Relaxed structures from a DFT study of interstitial O near the interface of SiO2 on Si3N4

They can include metastable forms and reference structures, such as a clean host or a free molecule. Learned potentials proposed many of the starting structures, and made any amorphous part.

A periodic cell (H11N81O76Si97, net moment 2 μB), relaxed in r2SCAN:
265
Lattice="11.3 0 0 0 11.3 0 0.0291 0.0511 25.4063" pbc="T T T"
O 6.316 10.131 0.118
Si 6.879 8.61 0.232
N 1.806 6.462 0.326
Si 3.223 9.723 0.29
O 10.509 10.576 0.314
O 8.999 5.901 0.365
N 10.73 7.854 0.416
Si 9.647 2.246 0.675
O 4.995 5.92 0.785
N 4.195 8.359 0.801
O 11.099 2.943 0.923
N 1.682 9.259 0.856
Si 1.164 2.005 1.043
Si 6.13 4.799 1.076
N 3.788 11.142 1.061
N 8.317 3.093 1.271
Si 3.488 3.821 1.305
Si 5.522 10.908 1.258
Si 10.021 6.609 1.402
N 6.28 1.037 1.587
O 2.57 2.527 1.651
N 5.097 3.509 1.708
N 9.277 0.863 1.821
N 6.639 7.956 1.821
Si 1.539 6.123 1.948
Si 10.631 11.115 1.875
N 11.218 5.498 1.985
Si 7.787 1.59 2.054
N 0.685 0.873 2.205
N 2.728 4.954 2.32
N 7.12 5.276 2.423
Si 5.042 8.412 2.362
Si 1.317 9.179 2.557
Si 5.53 2.151 2.701
Si 8.051 3.886 2.785
N 10.995 9.76 2.849
N 5.219 10.053 2.777
Si 7.41 6.919 2.946
N 9.166 7.099 2.896
H 10.283 9.043 2.942
Si 3.768 11.015 2.855
N 1.492 7.531 3.064
N 7.086 2.539 3.391
Si 10.996 4.6 3.436
H 3.64 6.885 3.47
N 2.398 10.175 3.482
N 4.316 1.258 3.6
N 0.895 3.411 3.726
N 9.508 3.832 3.716
N 4.421 7.486 3.684
Si 0.723 1.681 3.821
Si 2.4 4.229 3.834
H 9.726 1.794 4.095
N 10.492 1.255 4.464
Si 9.676 6.7 4.533
N 11.179 5.976 4.629
N 6.85 7.366 4.58
N 2.43 5.649 4.725
Si 1.359 6.901 4.715
N 1.978 1.125 4.885
N 3.459 3.51 4.969
Si 3.544 1.848 5.079
N 8.459 5.532 5.114
Si 1.925 10.696 5.076
H 7.444 2.433 5.16
Si 5.265 7.204 5.154
Si 9.053 3.994 5.438
N 0.379 10.383 5.691
Si 10.335 0.276 5.798
N 8.089 2.677 5.924
Si 3.326 4.962 5.95
Si 7.807 6.822 5.927
N 9.296 7.749 5.858
N 4.872 5.668 6.02
H 5.63 10.704 6.05
N 1.874 7.666 6.211
N 3.105 10.111 6.201
N 8.973 10.647 6.282
H 10.888 4.949 6.36
N 5.1 8.279 6.548
N 4.219 1.493 6.631
N 10.203 4.254 6.637
Si 3.382 8.495 6.786
Si 4.426 11.076 6.789
Si 9.344 9.051 6.909
N 10.795 0.812 7.334
N 2.302 5.105 7.374
Si 5.802 5.242 7.421
N 7.017 6.527 7.401
Si 0.429 10.619 7.403
Si 7.46 2.457 7.497
N 6.055 3.514 7.581
Si 1.858 6.741 7.732
Si 8.017 10.866 7.737
N 6.824 0.82 7.839
N 7.733 9.131 7.754
Si 6.354 8.117 7.861
N 10.814 9.265 7.962
Si 4.671 2.508 8.06
Si 10.252 3.764 8.237
N 1.679 0.189 8.253
N 0.57 3.116 8.312
N 3.209 7.627 8.302
Si 0.535 1.453 8.48
N 8.903 2.704 8.483
N 4.386 10.695 8.483
Si 1.962 3.999 8.64
N 3.219 2.946 8.874
N 4.92 5.484 8.857
N 0.61 6.913 8.931
Si 5.693 0.344 9.165
N 8.859 11.171 9.21
Si 0.31 8.57 9.296
Si 2.816 10.769 9.307
Si 4.327 6.968 9.444
N 5.643 8.103 9.478
Si 9.328 1.487 9.607
N 5.153 1.849 9.629
N 10.232 4.821 9.589
H 5.301 4.916 9.607
N 1.811 9.451 9.84
N 11.004 1.235 10.009
H 9.334 4.965 10.028
N 1.73 4.803 10.162
Si 0.262 5.71 10.194
N 6.446 10.636 10.291
Si 3.551 2.169 10.422
O 3.204 0.479 10.554
Si 8.012 11.177 10.692
Si 5.862 9.126 10.844
N 10.956 8.731 10.878
N 8.342 1.595 10.99
N 3.868 6.479 11.037
H 8.831 7.125 10.983
N 1.774 2.078 11.195
Si 2.951 4.992 11.349
Si 1.218 9.283 11.44
Si 0.388 1.021 11.543
N 3.777 3.472 11.695
Si 10.002 7.589 11.741
N 11.173 6.275 11.808
O 7.031 8.748 11.945
N 4.462 9.165 11.914
N 0.95 10.793 12.213
Si 3.761 7.632 12.315
N 8.639 10.795 12.27
N 2.041 8.054 12.414
Si 8.911 1.218 12.539
N 10.566 1.673 12.706
O 2.229 5.425 12.761
Si 1.152 6.634 12.911
O 5.646 4.716 12.974
Si 7.386 9.947 13.027
N 6.035 11.072 13.061
Si 4.523 3.551 13.282
N 9.613 8.193 13.3
Si 4.563 10.241 13.319
H 10.192 8.996 13.529
O 3.214 11.122 13.55
O 7.919 1.684 13.74
O 5.303 2.221 13.703
N 4.652 7.038 13.756
Si 1.635 10.802 13.787
Si 6.021 5.966 13.928
O 7.469 6.753 13.884
Si 6.412 1.133 14.029
Si 0.015 1.964 14.193
O 1.132 3.123 14.191
O 0.789 6.892 14.484
Si 8.419 7.948 14.508
O 0.821 0.614 14.599
O 3.548 3.799 14.612
O 1.379 9.47 14.647
N 7.54 9.431 14.668
N 4.812 9.538 14.904
Si 4.473 7.912 15.237
O 10.217 2.299 15.299
O 6.207 5.186 15.349
Si 2.205 3.313 15.412
Si 1.459 8.054 15.42
O 6.337 0.498 15.531
Si 6.247 10.155 15.662
O 2.982 7.663 15.778
O 9.133 7.755 15.944
O 2.393 1.875 16.21
O 5.559 7.403 16.356
O 1.482 4.354 16.479
Si 6.299 5.995 16.739
O 10.444 5.748 16.842
Si 10.226 2.013 16.882
O 0.771 8.247 16.863
O 8.736 1.535 17.194
Si 9.284 6.799 17.238
O 0.072 0.954 17.265
O 6.134 9.919 17.274
Si 1.681 0.894 17.35
Si 0.183 4.665 17.446
O 7.785 6.162 17.367
O 1.961 10.569 17.45
O 10.588 3.347 17.691
O 5.447 5.13 17.763
Si 1.201 9.254 18.078
O 4.68 2.773 18.349
Si 7.947 1.775 18.572
O 7.263 3.245 18.6
O 9.674 7.526 18.648
Si 5.815 10.747 18.64
O 6.809 0.687 18.726
O 2.256 1.571 18.709
Si 5.784 3.899 18.737
O 11.089 9.727 18.728
O 4.358 0.14 18.77
O 0.594 5.172 18.911
Si 3.819 1.633 19.118
O 2.074 8.389 19.171
Si 9.979 8.861 19.537
O 9.031 1.486 19.726
O 8.557 9.588 19.773
O 6.023 9.826 19.963
O 5.713 4.595 20.186
O 3.829 6.561 20.195
Si 0.733 4.991 20.51
Si 2.5 7.475 20.466
O 3.918 2.119 20.654
O 1.827 3.812 20.705
Si 7.372 9.835 20.869
O 1.32 6.45 20.962
O 10.613 8.749 21.04
Si 4.823 5.609 21.079
Si 8.959 0.986 21.261
O 10.648 4.552 21.292
Si 3.121 3.244 21.495
O 7.66 11.316 21.518
O 10.238 0.065 21.615
O 2.891 8.473 21.694
O 8.948 2.409 22.043
O 3.965 4.55 21.968
O 5.791 6.528 21.966
O 7.29 8.693 22.014
Si 10.843 9.957 22.131
O 1.121 10.267 22.362
Si 10.041 3.545 22.458
O 2.655 2.444 22.794
Si 6.816 7.384 22.869
Si 2.194 9.205 22.946
O 11.282 2.661 22.975
O 8.097 6.463 23.265
O 10.134 9.448 23.486
Si 1.401 2.916 23.666
O 9.347 4.316 23.708
O 1.444 4.6 23.735
O 1.284 8.136 23.769
O 3.68 6.537 23.985
O 3.231 9.819 24.044
Si 8.336 5.352 24.436
N 6.117 7.769 24.385
Si 2.542 5.49 24.557
H 9.556 1.799 24.715
O 1.5 1.852 24.888
O 6.919 4.759 25.01
Si 4.703 7.158 25.121
Si 9.968 9.255 25.077
O 3.362 4.226 25.162
O 8.452 8.865 25.343
Si 1.084 7.98 25.362

A periodic cell (H11N81O76Si97, charge -1, net moment 1 μB), relaxed in r2SCAN:
265
Lattice="11.3 0 0 0 11.3 0 0.0291 0.0511 25.4063" pbc="T T T"
O 6.343 10.184 0.114
Si 6.906 8.661 0.238
O 9.055 5.938 0.347
N 1.863 6.538 0.341
Si 3.254 9.778 0.294
O 10.534 10.632 0.328
N 10.764 7.915 0.4
Si 9.686 2.3 0.692
O 5.019 5.972 0.788
N 4.227 8.415 0.802
N 1.716 9.326 0.875
O 11.132 3.006 0.95
Si 1.192 2.062 1.078
Si 6.162 4.86 1.084
N 3.816 11.2 1.058
N 8.35 3.15 1.263
Si 3.518 3.883 1.326
Si 5.55 10.963 1.256
Si 10.058 6.675 1.386
N 6.308 1.093 1.586
O 2.604 2.586 1.659
N 5.13 3.571 1.714
N 9.307 0.92 1.828
N 6.669 8.009 1.823
Si 10.662 11.172 1.894
N 11.272 5.577 1.956
Si 1.592 6.202 1.966
Si 7.816 1.65 2.055
N 0.716 0.926 2.232
N 2.759 5.011 2.344
N 7.164 5.342 2.413
Si 5.077 8.463 2.374
Si 1.365 9.255 2.591
Si 5.561 2.211 2.704
Si 8.097 3.953 2.781
N 5.247 10.111 2.766
N 9.208 7.208 2.852
H 10.324 9.09 2.935
N 11.032 9.814 2.858
Si 3.797 11.079 2.863
Si 7.451 6.98 2.965
N 1.551 7.604 3.081
N 7.123 2.603 3.377
Si 11.055 4.675 3.398
H 3.649 6.966 3.476
N 2.45 10.238 3.53
N 4.324 1.337 3.584
N 0.927 3.461 3.731
N 9.576 3.919 3.672
N 4.461 7.523 3.687
Si 0.738 1.724 3.864
Si 2.426 4.285 3.864
H 9.74 1.85 4.153
N 10.505 1.285 4.488
Si 9.734 6.826 4.491
N 11.224 6.056 4.583
N 6.867 7.449 4.59
N 2.465 5.713 4.746
Si 1.401 6.972 4.74
N 1.998 1.169 4.925
N 3.452 3.551 5.017
N 8.507 5.679 4.987
Si 3.562 1.89 5.092
H 7.501 2.727 5.089
Si 5.288 7.221 5.17
Si 2.004 10.741 5.168
H 5.578 10.845 5.212
Si 9.184 4.222 5.387
N 0.432 10.377 5.706
Si 10.292 0.223 5.767
N 8.104 3.073 5.84
Si 7.858 6.899 5.927
N 9.373 7.781 5.857
Si 3.337 5.014 5.984
N 4.901 5.668 6.019
N 8.935 10.578 6.173
N 1.895 7.739 6.25
N 3.267 10.187 6.268
H 11.006 5.1 6.449
Si 4.823 11.081 6.441
N 4.302 1.453 6.586
N 5.104 8.264 6.576
N 10.264 4.447 6.662
N 7.116 1.057 6.925
Si 3.411 8.566 6.853
Si 9.314 9.08 6.913
N 10.712 0.782 7.309
Si 7.536 2.628 7.347
N 2.276 5.175 7.381
Si 5.813 5.238 7.436
N 7.042 6.499 7.379
Si 0.361 10.594 7.41
Si 7.663 10.845 7.518
N 6.051 3.505 7.681
N 7.775 9.038 7.7
Si 1.844 6.81 7.775
N 5.777 10.689 7.811
Si 6.373 8.11 7.883
Si 4.696 2.402 8.027
N 10.721 9.276 7.996
N 1.607 0.163 8.236
Si 10.265 3.815 8.224
N 0.577 3.103 8.284
Si 0.449 1.438 8.446
N 8.918 2.772 8.433
N 3.18 7.704 8.378
Si 1.968 4.016 8.604
N 3.29 3.039 8.826
N 4.888 5.51 8.839
N 0.565 6.901 8.962
N 8.444 11.293 9.047
Si 0.085 8.519 9.348
Si 5.233 11.162 9.332
N 4.923 1.506 9.542
Si 9.217 1.459 9.501
Si 4.31 6.975 9.469
N 5.666 8.05 9.525
N 10.197 4.849 9.598
H 5.23 4.91 9.581
O 3.826 10.395 9.561
Si 2.306 10.878 9.655
N 10.894 1.174 9.954
N 1.432 9.464 9.958
H 9.446 4.611 10.229
N 1.705 4.765 10.156
Si 0.241 5.679 10.22
Si 3.486 2.191 10.351
N 6.287 10.548 10.485
Si 7.827 11.218 10.628
N 2.191 1.022 10.746
N 10.705 8.51 10.938
N 8.305 1.603 10.958
Si 5.848 8.988 10.956
N 3.84 6.435 11.059
H 8.658 6.766 11.245
Si 2.924 4.947 11.332
Si 0.464 0.837 11.389
Si 0.958 9.099 11.54
N 3.69 3.394 11.655
N 11.129 6.109 11.887
Si 9.86 7.34 11.854
O 7.032 8.628 12.037
N 4.447 9.035 12.024
N 8.591 10.753 12.165
N 0.775 10.606 12.302
Si 3.68 7.546 12.368
N 1.933 7.925 12.428
Si 8.958 1.151 12.453
N 10.659 1.581 12.607
O 2.228 5.326 12.776
O 5.569 4.682 12.973
Si 1.111 6.492 12.966
Si 7.398 9.907 13.019
N 6.016 10.993 13.12
Si 4.484 3.469 13.233
N 9.571 8.026 13.4
Si 4.547 10.153 13.368
O 3.16 10.995 13.532
O 5.339 2.176 13.624
H 10.184 8.815 13.585
O 7.966 1.591 13.693
N 4.56 6.958 13.836
Si 1.582 10.673 13.798
Si 6.441 1.089 14.003
Si 5.931 5.896 13.983
O 7.371 6.707 14.007
Si 0.033 1.852 14.13
O 1.135 3.03 14.163
O 0.835 0.527 14.622
O 3.542 3.69 14.59
O 0.82 6.757 14.559
Si 8.35 7.902 14.585
O 1.368 9.354 14.692
N 7.554 9.429 14.683
N 4.805 9.493 14.966
O 10.217 2.187 15.23
Si 4.46 7.868 15.302
Si 2.191 3.241 15.388
O 6.125 5.086 15.393
O 6.342 0.504 15.534
Si 1.459 7.951 15.477
Si 6.255 10.156 15.661
O 2.983 7.622 15.894
O 9.046 7.751 16.041
O 2.383 1.828 16.224
O 1.469 4.309 16.436
O 5.58 7.355 16.389
Si 10.213 1.964 16.822
Si 6.282 5.927 16.762
O 10.441 5.742 16.852
O 0.749 8.173 16.909
O 8.719 1.511 17.166
O 0.054 0.922 17.273
Si 9.254 6.75 17.285
O 6.156 9.921 17.282
Si 1.663 0.853 17.357
Si 0.176 4.628 17.408
O 7.777 6.052 17.389
O 1.942 10.528 17.457
O 10.558 3.321 17.6
O 5.411 5.118 17.818
Si 1.197 9.209 18.09
O 4.666 2.756 18.388
Si 7.949 1.77 18.55
O 7.256 3.235 18.582
Si 5.822 10.743 18.641
O 6.809 0.689 18.742
O 2.241 1.529 18.72
O 9.646 7.464 18.706
O 11.085 9.673 18.742
O 4.357 0.123 18.776
Si 5.777 3.878 18.766
O 0.603 5.096 18.884
Si 3.803 1.607 19.137
O 2.102 8.378 19.181
Si 9.973 8.821 19.559
O 9.042 1.502 19.701
O 8.563 9.577 19.768
O 6.031 9.831 19.971
O 5.743 4.569 20.222
O 3.859 6.549 20.212
Si 0.748 4.97 20.488
Si 2.527 7.462 20.473
O 3.9 2.085 20.679
O 1.847 3.803 20.713
O 1.333 6.434 20.924
Si 7.386 9.844 20.867
Si 4.853 5.6 21.101
O 10.607 8.739 21.064
Si 8.989 0.994 21.235
O 10.661 4.55 21.274
Si 3.133 3.238 21.515
O 7.693 11.324 21.506
O 10.276 0.075 21.565
O 2.91 8.458 21.704
O 8.984 2.408 22.031
O 3.985 4.542 21.98
O 5.82 6.526 21.982
O 7.302 8.708 22.014
Si 10.87 9.975 22.117
O 1.155 10.276 22.32
Si 10.059 3.558 22.456
O 2.669 2.47 22.831
Si 6.837 7.405 22.88
Si 2.224 9.229 22.943
O 11.31 2.7 22.989
O 8.128 6.499 23.266
O 10.165 9.524 23.49
Si 1.42 2.963 23.699
O 9.35 4.337 23.687
O 1.466 4.647 23.758
O 1.305 8.184 23.78
O 3.71 6.578 23.984
O 3.253 9.859 24.039
Si 8.366 5.387 24.437
N 6.143 7.812 24.388
Si 2.568 5.544 24.574
H 9.615 1.852 24.73
O 1.51 1.898 24.918
O 6.944 4.814 25.011
Si 4.726 7.209 25.127
Si 9.996 9.317 25.082
O 3.384 4.28 25.179
O 8.477 8.914 25.328
Si 1.121 8.047 25.379

A periodic cell (H11N81O76Si97, charge -2), relaxed in r2SCAN:
265
Lattice="11.3 0 0 0 11.3 0 0.0291 0.0511 25.4063" pbc="T T T"
O 6.313 10.156 0.103
Si 6.866 8.633 0.243
O 8.991 5.913 0.323
N 1.831 6.505 0.349
Si 3.21 9.744 0.308
O 10.493 10.593 0.318
N 10.72 7.863 0.378
Si 9.641 2.244 0.67
O 4.984 5.941 0.777
N 4.192 8.392 0.821
O 11.088 2.949 0.912
N 1.665 9.282 0.855
N 3.781 11.174 1.04
Si 1.157 2.015 1.057
Si 6.112 4.816 1.062
N 8.304 3.101 1.226
Si 5.508 10.942 1.235
Si 3.462 3.852 1.339
Si 10.021 6.613 1.365
N 6.263 1.077 1.541
O 2.568 2.536 1.631
N 5.083 3.538 1.698
N 9.263 0.874 1.812
N 6.626 7.978 1.822
N 11.226 5.495 1.892
Si 10.627 11.133 1.89
Si 7.771 1.607 2.029
Si 1.542 6.163 1.981
N 0.682 0.884 2.205
N 2.712 4.973 2.358
N 7.126 5.288 2.377
Si 5.047 8.457 2.402
Si 1.313 9.194 2.579
Si 5.52 2.179 2.681
Si 8.052 3.898 2.751
N 9.162 7.132 2.827
N 10.982 9.77 2.842
N 5.233 10.111 2.754
Si 7.409 6.923 2.935
H 10.269 9.054 2.945
Si 3.765 11.058 2.857
N 1.461 7.546 3.089
Si 11.001 4.577 3.336
N 7.081 2.557 3.358
N 2.401 10.214 3.434
N 4.316 1.311 3.588
N 9.52 3.814 3.638
H 3.452 7.31 3.637
N 0.912 3.414 3.7
N 4.425 7.565 3.735
Si 0.766 1.681 3.848
Si 2.386 4.287 3.904
H 9.765 1.837 4.121
N 10.522 1.265 4.46
N 11.137 5.901 4.489
Si 9.69 6.716 4.457
N 6.847 7.365 4.547
N 2.429 5.722 4.774
Si 1.24 6.892 4.809
N 2.017 1.116 4.901
N 8.462 5.565 4.992
Si 3.559 1.862 5.112
H 7.502 2.547 5.08
N 3.408 3.541 5.05
Si 2.026 10.637 5.114
Si 5.275 7.248 5.202
H 5.804 10.925 5.339
Si 9.132 4.085 5.366
N 0.428 10.399 5.675
Si 10.4 0.253 5.777
N 8.12 2.844 5.845
N 9.324 7.745 5.799
Si 7.835 6.823 5.883
Si 3.337 5.045 6.002
N 4.923 5.68 6.036
N 3.154 10.011 6.1
N 9.038 10.613 6.224
N 1.275 7.644 6.257
H 10.924 5.067 6.365
Si 5.486 0.22 6.639
N 4.438 1.586 6.583
N 10.24 4.358 6.605
N 5.364 8.28 6.599
Si 9.419 9.04 6.87
Si 4.011 9.164 7.197
N 10.834 0.799 7.317
N 6.949 0.874 7.388
Si 7.54 2.518 7.391
N 2.371 5.293 7.436
Si 5.855 5.256 7.446
N 7.144 6.477 7.408
Si 0.503 10.591 7.384
N 6.129 3.522 7.724
Si 1.857 6.995 7.663
Si 8.072 10.879 7.66
N 7.885 9.123 7.791
Si 6.532 8.095 7.906
N 5.047 10.439 7.899
N 10.786 9.305 7.985
Si 4.723 2.488 8.083
N 0.644 3.151 8.248
Si 10.312 3.803 8.186
N 1.713 0.201 8.286
N 3.275 7.88 8.278
N 8.954 2.74 8.421
Si 0.542 1.483 8.453
Si 2.008 4.112 8.594
N 4.932 5.558 8.839
N 3.317 3.113 8.853
N 0.691 6.988 9.044
N 8.733 11.293 9.175
Si 4.322 7.047 9.402
Si 0.12 8.567 9.363
Si 5.118 11.153 9.427
N 10.269 4.853 9.545
N 5.752 8.049 9.533
N 4.901 1.527 9.567
Si 9.315 1.55 9.592
H 5.306 5.029 9.619
Si 2.304 10.954 9.774
H 9.346 5.045 9.907
N 10.979 1.316 9.989
N 1.426 9.541 9.99
O 3.801 10.505 10.111
N 1.712 4.769 10.178
Si 0.291 5.733 10.194
Si 3.483 2.257 10.373
N 6.385 10.564 10.394
Si 7.901 11.262 10.65
N 2.173 1.148 10.812
Si 5.946 9.002 10.941
N 8.322 1.669 10.99
N 3.845 6.49 11.016
N 10.705 8.575 10.958
H 8.694 6.789 11.249
Si 2.945 5.001 11.317
Si 0.495 0.941 11.429
Si 0.957 9.162 11.56
N 3.714 3.456 11.67
N 11.161 6.157 11.877
Si 9.894 7.378 11.858
O 7.149 8.688 12.018
N 4.58 9.005 12.063
N 8.637 10.829 12.208
Si 3.713 7.571 12.35
N 0.783 10.675 12.321
N 1.969 7.995 12.441
Si 8.97 1.228 12.492
N 10.668 1.654 12.644
O 2.27 5.393 12.774
O 5.607 4.7 12.987
Si 1.141 6.549 12.95
Si 7.449 9.957 13.029
N 6.05 11.026 13.106
Si 4.495 3.51 13.239
N 9.598 8.041 13.419
Si 4.596 10.155 13.356
O 3.197 10.981 13.517
O 5.323 2.196 13.636
H 10.222 8.817 13.618
O 7.961 1.659 13.722
Si 1.611 10.715 13.799
N 4.564 6.959 13.85
Si 6.442 1.123 14.005
Si 5.947 5.92 13.992
O 7.377 6.746 14.008
Si 0.061 1.905 14.155
O 1.143 3.1 14.2
O 0.839 6.801 14.549
O 0.899 0.594 14.626
O 3.562 3.732 14.612
Si 8.366 7.929 14.587
O 1.355 9.412 14.712
N 7.585 9.465 14.691
N 4.839 9.508 14.966
O 10.235 2.212 15.254
Si 4.473 7.887 15.301
Si 2.213 3.288 15.413
O 6.16 5.108 15.399
O 6.345 0.526 15.533
Si 1.466 7.995 15.469
Si 6.276 10.177 15.662
O 2.991 7.68 15.897
O 9.04 7.768 16.054
O 2.394 1.872 16.254
O 5.576 7.365 16.406
O 1.494 4.352 16.47
Si 10.225 1.984 16.841
O 10.436 5.749 16.847
Si 6.288 5.943 16.772
O 0.747 8.193 16.903
O 8.726 1.539 17.176
O 0.06 0.933 17.284
Si 9.255 6.761 17.289
O 6.177 9.937 17.283
Si 1.669 0.872 17.363
Si 0.184 4.655 17.42
O 7.779 6.067 17.411
O 1.941 10.544 17.466
O 10.583 3.336 17.624
O 5.418 5.117 17.816
Si 1.187 9.223 18.09
O 4.675 2.756 18.387
Si 7.954 1.776 18.563
O 7.262 3.242 18.612
Si 5.827 10.75 18.641
O 6.809 0.7 18.747
O 2.245 1.533 18.735
O 9.656 7.467 18.71
O 11.071 9.688 18.739
O 4.362 0.128 18.775
Si 5.778 3.882 18.773
O 0.589 5.136 18.896
Si 3.808 1.612 19.141
O 2.077 8.382 19.185
Si 9.971 8.825 19.563
O 9.051 1.479 19.703
O 8.553 9.566 19.779
O 6.026 9.832 19.968
O 5.724 4.576 20.225
O 3.824 6.54 20.194
Si 0.73 4.976 20.498
Si 2.501 7.462 20.475
O 3.901 2.096 20.679
O 1.83 3.804 20.7
O 1.312 6.437 20.945
Si 7.373 9.833 20.875
Si 4.82 5.603 21.096
O 10.609 8.732 21.061
Si 8.982 0.979 21.241
O 10.64 4.546 21.269
Si 3.111 3.238 21.512
O 7.679 11.317 21.506
O 10.262 0.059 21.581
O 2.894 8.454 21.701
O 8.961 2.4 22.018
O 3.959 4.543 21.975
O 5.772 6.548 21.964
O 7.276 8.702 22.022
Si 10.854 9.956 22.135
O 1.135 10.257 22.344
Si 10.037 3.549 22.45
O 2.642 2.458 22.815
Si 6.795 7.397 22.886
O 11.288 2.687 22.969
Si 2.199 9.196 22.957
O 8.074 6.466 23.243
O 10.127 9.486 23.486
Si 1.394 2.945 23.694
O 9.315 4.321 23.671
O 1.44 4.628 23.743
O 1.274 8.138 23.766
O 3.674 6.556 23.987
O 3.23 9.818 24.047
Si 8.311 5.356 24.42
N 6.099 7.79 24.39
Si 2.533 5.521 24.585
H 9.568 1.797 24.705
O 1.479 1.863 24.891
O 6.889 4.771 24.98
Si 4.683 7.189 25.141
Si 9.958 9.274 25.083
O 3.338 4.251 25.185
O 8.436 8.876 25.316
Si 1.082 8.001 25.371
